Relaxed surfaces of PtMg9Au6 (Pm-3m)

Miller indices refer to the conventional cell with roughly a = 6.5 Å. A slab's termination, or an adsorbate's site, needn't be the most stable one. Unless it was free, the lattice is the bulk crystal's, which may come from another functional.

A (110) slab (12 Au, 18 Mg and 2 Pt atoms), relaxed in RPBE with the first 16 atoms held:
32
Lattice="6.6989 0 0 0 9.4737 0 0 0 21.5282" pbc="T T F"
Au 0 0 9.631
Mg 3.349 0 9.631
Mg 1.602 2.471 9.631
Mg 5.097 2.471 9.631
Pt 0 4.737 9.631
Au 3.349 4.737 9.631
Mg 1.602 7.002 9.631
Mg 5.097 7.002 9.631
Mg 1.602 4.737 11.897
Mg 5.097 4.737 11.897
Au 0 2.368 12
Au 3.349 2.368 12
Au 0 7.105 12
Au 3.349 7.105 12
Mg 1.602 0 12.103
Mg 5.097 0 12.103
Mg 1.582 0 7.141
Mg 5.117 0 7.141
Au 0 2.388 7.282
Mg 1.667 4.737 7.341
Mg 5.032 4.737 7.341
Au 0 7.085 7.282
Au 3.349 2.212 7.493
Au 3.349 7.262 7.493
Pt 0 0 14.204
Au 0 4.737 14.292
Au 3.349 0 14.386
Mg 1.589 2.213 14.382
Mg 5.11 2.213 14.382
Mg 1.589 7.261 14.382
Mg 5.11 7.261 14.382
Mg 3.349 4.737 14.541

A (110) slab (12 Au, 18 Mg and 2 Pt atoms), relaxed in RPBE with the first 16 atoms held:
32
Lattice="6.6989 0 0 0 9.4737 0 0 0 21.5282" pbc="T T F"
Mg 3.349 4.737 5.738
Au 3.349 0 5.892
Mg 1.589 2.213 5.896
Mg 5.11 2.213 5.896
Mg 1.589 7.261 5.896
Mg 5.11 7.261 5.896
Au 0 4.737 5.987
Pt 0 0 6.074
Mg 1.602 0 8.175
Mg 5.097 0 8.175
Au 0 2.368 8.278
Au 3.349 2.368 8.278
Au 0 7.105 8.278
Au 3.349 7.105 8.278
Mg 1.602 4.737 8.381
Mg 5.097 4.737 8.381
Au 0 0 10.587
Mg 1.578 2.467 10.616
Mg 5.121 2.467 10.616
Pt 0 4.737 10.645
Mg 1.578 7.006 10.616
Mg 5.121 7.006 10.616
Mg 3.349 0 10.691
Au 3.349 4.737 10.656
Au 3.349 2.198 12.745
Au 3.349 7.276 12.745
Mg 1.667 4.737 12.927
Mg 5.032 4.737 12.927
Au 0 2.388 12.983
Au 0 7.085 12.983
Mg 1.568 0 13.137
Mg 5.131 0 13.137

A (110) slab with H added as an adsorbate (12 Au, 1 H, 18 Mg and 2 Pt atoms), relaxed in RPBE with the first 16 atoms held:
33
Lattice="6.6989 0 0 0 9.4737 0 0 0 21.5282" pbc="T T F"
Mg 1.582 0 5.891
Mg 5.117 0 5.891
Au 0 2.388 6.032
Au 0 7.085 6.032
Mg 1.667 4.737 6.091
Mg 5.032 4.737 6.091
Au 3.349 2.212 6.243
Au 3.349 7.262 6.243
Au 0 0 8.381
Mg 3.349 0 8.381
Mg 1.602 2.471 8.381
Mg 5.097 2.471 8.381
Pt 0 4.737 8.381
Au 3.349 4.737 8.381
Mg 1.602 7.002 8.381
Mg 5.097 7.002 8.381
Au 3.349 7.147 10.598
Au 0 2.421 10.692
Au 3.349 2.368 10.662
Mg 1.637 4.765 10.707
Mg 5.062 4.765 10.707
Mg 1.639 0.016 10.805
Mg 5.059 0.016 10.805
Au 0 7.17 10.804
Pt 0 9.372 12.936
Au 0 4.674 13.048
Mg 1.611 2.171 13.079
Mg 5.088 2.171 13.079
Mg 1.636 7.176 13.116
Mg 5.062 7.176 13.116
Au 3.349 9.414 13.115
Mg 3.349 4.662 13.477
H 0 0.978 14.188

A (110) slab with H added as an adsorbate (12 Au, 1 H, 18 Mg and 2 Pt atoms), relaxed in RPBE with the first 16 atoms held:
33
Lattice="6.6989 0 0 0 9.4737 0 0 0 21.5282" pbc="T T F"
Mg 1.582 0 5.891
Mg 5.117 0 5.891
Au 0 2.388 6.032
Au 0 7.085 6.032
Mg 1.667 4.737 6.091
Mg 5.032 4.737 6.091
Au 3.349 2.212 6.243
Au 3.349 7.262 6.243
Au 0 0 8.381
Mg 3.349 0 8.381
Mg 1.602 2.471 8.381
Mg 5.097 2.471 8.381
Pt 0 4.737 8.381
Au 3.349 4.737 8.381
Mg 1.602 7.002 8.381
Mg 5.097 7.002 8.381
Au 3.349 2.325 10.598
Au 3.349 7.138 10.611
Au 0 2.409 10.682
Mg 1.661 4.745 10.707
Mg 5.038 4.745 10.707
Au 0 7.075 10.768
Mg 1.618 9.468 10.82
Mg 5.081 9.468 10.82
Pt 0 9.458 12.925
Au 0 4.744 13.044
Au 3.35 0.119 13.081
Mg 1.568 2.257 13.088
Mg 5.131 2.258 13.088
Mg 1.656 7.271 13.137
Mg 5.043 7.271 13.137
Mg 3.349 4.724 13.432
H 3.35 6.525 14.113

A (110) slab with H added as an adsorbate (12 Au, 1 H, 18 Mg and 2 Pt atoms), relaxed in RPBE with the first 16 atoms held:
33
Lattice="6.6989 0 0 0 9.4737 0 0 0 21.5282" pbc="T T F"
Mg 1.582 0 5.891
Mg 5.117 0 5.891
Au 0 2.388 6.032
Au 0 7.085 6.032
Mg 1.667 4.737 6.091
Mg 5.032 4.737 6.091
Au 3.349 2.212 6.243
Au 3.349 7.262 6.243
Au 0 0 8.381
Mg 3.349 0 8.381
Mg 1.602 2.471 8.381
Mg 5.097 2.471 8.381
Pt 0 4.737 8.381
Au 3.349 4.737 8.381
Mg 1.602 7.002 8.381
Mg 5.097 7.002 8.381
Au 0 2.336 10.741
Au 3.349 2.363 10.653
Mg 1.626 4.737 10.699
Mg 5.073 4.737 10.699
Au 0 7.138 10.741
Au 3.349 7.11 10.653
Mg 1.657 0 10.807
Mg 5.042 0 10.807
Pt 0 0 12.981
Au 3.349 0 13.122
Mg 1.605 2.218 13.113
Mg 5.094 2.218 13.113
Au 0 4.737 13.053
Mg 1.605 7.256 13.113
Mg 5.094 7.256 13.113
Mg 3.349 4.737 13.419
H 0 0 14.589

A (110) slab (12 Au, 18 Mg and 2 Pt atoms), relaxed in RPBE with the first 16 atoms held:
32
Lattice="6.6989 0 0 0 9.4737 0 0 0 21.5282" pbc="T T F"
Mg 1.582 0 5.891
Mg 5.117 0 5.891
Au 0 2.388 6.032
Au 0 7.085 6.032
Mg 1.667 4.737 6.091
Mg 5.032 4.737 6.091
Au 3.349 2.212 6.243
Au 3.349 7.262 6.243
Au 0 0 8.381
Mg 3.349 0 8.381
Mg 1.602 2.471 8.381
Mg 5.097 2.471 8.381
Pt 0 4.737 8.381
Au 3.349 4.737 8.381
Mg 1.602 7.002 8.381
Mg 5.097 7.002 8.381
Au 3.349 2.356 10.637
Au 3.349 7.133 10.623
Au 0 2.406 10.705
Mg 1.643 4.744 10.703
Mg 5.056 4.744 10.703
Au 0 7.084 10.717
Mg 1.632 0.005 10.814
Mg 5.067 0.005 10.814
Pt 0 9.472 12.891
Mg 1.602 2.217 13.098
Mg 5.097 2.217 13.098
Au 0 4.732 13.06
Mg 1.609 7.257 13.099
Mg 5.09 7.257 13.099
Au 3.349 0.005 13.156
Mg 3.349 4.735 13.438
